Relaxed surfaces of Mg2PtSi (P63/mmc)

Miller indices refer to the conventional cell with roughly a = 4.3 Å, c = 8.5 Å. A slab's termination, or an adsorbate's site, needn't be the most stable one. Unless it was free, the lattice is the bulk crystal's, which may come from another functional.

A (0001) slab with OH added as an adsorbate (1 H, 12 Mg, 1 O, 6 Pt and 6 Si atoms), relaxed in RPBE with the first 12 atoms held:
26
Lattice="0 7.5058 0 -6.5002 3.7529 0 0 0 21.5215" pbc="T T F"
Mg -2.167 1.251 5.973
Mg -4.333 5.004 5.973
Mg 0 5.004 5.973
Si 0 0 7.287
Si -2.167 3.753 7.287
Si -4.333 7.506 7.287
Pt -4.333 2.502 7.379
Pt 0 2.502 7.379
Pt -2.167 6.255 7.379
Mg -2.167 1.251 8.788
Mg -4.333 5.004 8.788
Mg 0 5.004 8.788
Mg -4.282 2.472 10.206
Mg -2.223 6.221 10.349
Mg -6.498 6.322 10.346
Si -6.464 3.733 11.384
Pt -2.206 1.275 11.528
Pt -4.335 4.991 11.652
Pt -6.489 8.764 11.657
Si -2.138 3.782 11.847
Si -4.341 7.466 11.849
Mg -4.378 2.529 13.006
Mg -0.156 1.933 13.312
Mg -1.741 6.689 13.318
O -0.901 0.535 14.638
H -0.533 0.324 15.509

A (0001) slab with OH added as an adsorbate (1 H, 12 Mg, 1 O, 6 Pt and 6 Si atoms), relaxed in RPBE with the first 12 atoms held:
26
Lattice="0 7.5058 0 -6.5002 3.7529 0 0 0 21.5215" pbc="T T F"
Mg -2.167 1.251 5.973
Mg -4.333 5.004 5.973
Mg 0 5.004 5.973
Si 0 0 7.287
Si -2.167 3.753 7.287
Si -4.333 7.506 7.287
Pt -4.333 2.502 7.379
Pt 0 2.502 7.379
Pt -2.167 6.255 7.379
Mg -2.167 1.251 8.788
Mg -4.333 5.004 8.788
Mg 0 5.004 8.788
Mg -4.251 2.454 10.315
Mg 0 2.598 10.315
Mg -2.25 6.207 10.315
Si 0 0 11.156
Pt -2.178 1.258 11.599
Pt -4.322 5.011 11.599
Pt 0 4.991 11.599
Si -2.167 3.753 11.882
Si -4.333 7.506 11.882
Mg 0 1.88 13.216
Mg -4.872 2.813 13.216
Mg -1.628 6.566 13.216
O 0 0 14.424
H 0 0 15.397

A (0001) slab with OH added as an adsorbate (1 H, 12 Mg, 1 O, 6 Pt and 6 Si atoms), relaxed in RPBE with the first 12 atoms held:
26
Lattice="0 7.5058 0 -6.5002 3.7529 0 0 0 21.5215" pbc="T T F"
Mg -2.167 1.251 5.973
Mg -4.333 5.004 5.973
Mg 0 5.004 5.973
Si 0 0 7.287
Si -2.167 3.753 7.287
Si -4.333 7.506 7.287
Pt -4.333 2.502 7.379
Pt 0 2.502 7.379
Pt -2.167 6.255 7.379
Mg -2.167 1.251 8.788
Mg -4.333 5.004 8.788
Mg 0 5.004 8.788
Mg -6.499 6.256 10.232
Mg -2.168 6.255 10.232
Mg -4.334 10.001 10.334
Pt -4.334 5.017 11.607
Pt -0.013 4.994 11.63
Pt -2.156 8.747 11.632
Si -2.179 3.742 11.727
Si -4.334 7.521 11.749
Si -6.49 11.249 11.725
Mg -6.498 6.241 13.048
Mg -2.171 6.24 13.049
Mg -4.341 2.558 13.366
O -4.383 2.946 15.194
H -4.387 9.857 15.953

A (0001) slab (12 Mg, 6 Pt and 6 Si atoms), relaxed in RPBE with the first 12 atoms held:
24
Lattice="0 7.5058 0 -6.5002 3.7529 0 0 0 21.5215" pbc="T T F"
Mg -2.167 1.251 5.973
Mg -4.333 5.004 5.973
Mg 0 5.004 5.973
Si 0 0 7.287
Si -2.167 3.753 7.287
Si -4.333 7.506 7.287
Pt -4.333 2.502 7.379
Pt 0 2.502 7.379
Pt -2.167 6.255 7.379
Mg -2.167 1.251 8.788
Mg -4.333 5.004 8.788
Mg 0 5.004 8.788
Mg -4.331 2.5 10.24
Mg 0 2.505 10.24
Mg -2.169 6.253 10.241
Pt -2.167 1.251 11.639
Pt -4.332 5.004 11.637
Pt -6.499 8.755 11.637
Si 0 0 11.726
Si -2.165 3.752 11.743
Si -4.332 7.505 11.743
Mg -4.34 2.506 13.08
Mg -6.498 6.247 13.084
Mg -2.159 6.257 13.084
